Relaxed crystal structures

Co3RhO6 (R3), relaxed in r2SCAN:
{"group": "R3", "cell": {"a": 4.855, "c": 13.155}, "sites": [["Rh", "3a", 0, 0, 0.349], ["Co", "3a", 0, 0, 0.1517], ["Co", "3a", 0, 0, 0.6513], ["Co", "3a", 0, 0, 0.8466], ["O", "9b", 0.3068, -0.0072, 0.2466], ["O", "9b", 0.6969, -0.0175, 0.7516]]}

Mg3TeO6 (R-3), no spin, relaxed in r2SCAN:
{"group": "R-3", "cell": {"a": 8.6, "c": 10.323}, "sites": [["Te", "3a", 0, 0, 0], ["Te", "3b", 0, 0, 0.5], ["Mg", "18f", 0.0404, 0.2654, 0.2111], ["O", "18f", 0.0291, 0.2017, 0.4006], ["O", "18f", 0.1857, 0.1607, 0.1156]]}

Co3BO6 (Pnma), relaxed in r2SCAN:
{"group": "Pbnm", "cell": {"a": 4.327, "b": 9.668, "c": 8.132}, "sites": [["Co", "8d", 0.9975, 0.6302, 0.4283], ["Co", "4c", 0.9641, 0.9093, 0.25], ["B", "4c", 0.4177, 0.7206, 0.25], ["O", "4c", 0.7474, 0.7156, 0.25], ["O", "4c", 0.2595, 0.5806, 0.25], ["O", "8d", 0.2708, 0.7878, 0.1038], ["O", "8d", 0.7266, 0.9689, 0.0763]]}

Co3AlO6 (R3), relaxed in r2SCAN:
{"group": "R3", "cell": {"a": 4.827, "c": 13.062}, "sites": [["Al", "3a", 0, 0, 0.352], ["Co", "3a", 0, 0, 0.1531], ["Co", "3a", 0, 0, 0.6377], ["Co", "3a", 0, 0, 0.8396], ["O", "9b", 0.3081, 0.0196, 0.2472], ["O", "9b", 0.6902, 0.0054, 0.7501]]}

Co3AlO6 (I41/amd), relaxed in r2SCAN:
{"group": "I4_1/amd", "origin": 2, "cell": {"a": 5.605, "c": 23.722}, "sites": [["Al", "8e", 0, 0.25, 0.204], ["Co", "8c", 0, 0, 0], ["Co", "16h", 0, 0.9939, 0.3322], ["O", "16h", 0, 0.9892, 0.2502], ["O", "16h", 0, 0.0322, 0.0779], ["O", "16h", 0, 0.013, 0.4131]]}

Co3AlO6 (R-3), relaxed in r2SCAN:
{"group": "R-3", "cell": {"a": 4.768, "c": 25.808}, "sites": [["Al", "6c", 0, 0, 0.3233], ["Co", "6c", 0, 0, 0.0774], ["Co", "6c", 0, 0, 0.1743], ["Co", "6c", 0, 0, 0.4234], ["O", "18f", 0.6959, -0.0018, 0.1251], ["O", "18f", 0.3028, -0.0017, 0.3747]]}

Co3AlO6 (Pc), relaxed in r2SCAN:
{"group": "Pc", "cell": {"a": 6.994, "b": 4.756, "c": 5.109, "beta": 95.7}, "sites": [["Al", "2a", 0.352, 0.7505, 0.296], ["Co", "2a", 0.8506, 0.2502, 0.8052], ["Co", "2a", 0.1545, 0.7482, 0.6922], ["Co", "2a", 0.656, 0.2514, 0.1934], ["O", "2a", 0.257, 0.0536, 0.5001], ["O", "2a", 0.4029, 0.5914, 0.6461], ["O", "2a", 0.1001, 0.6012, 0.3443], ["O", "2a", 0.7531, 0.5527, -0.0006], ["O", "2a", 0.9042, 0.0988, 0.1511], ["O", "2a", 0.5994, 0.1007, 0.8447]]}
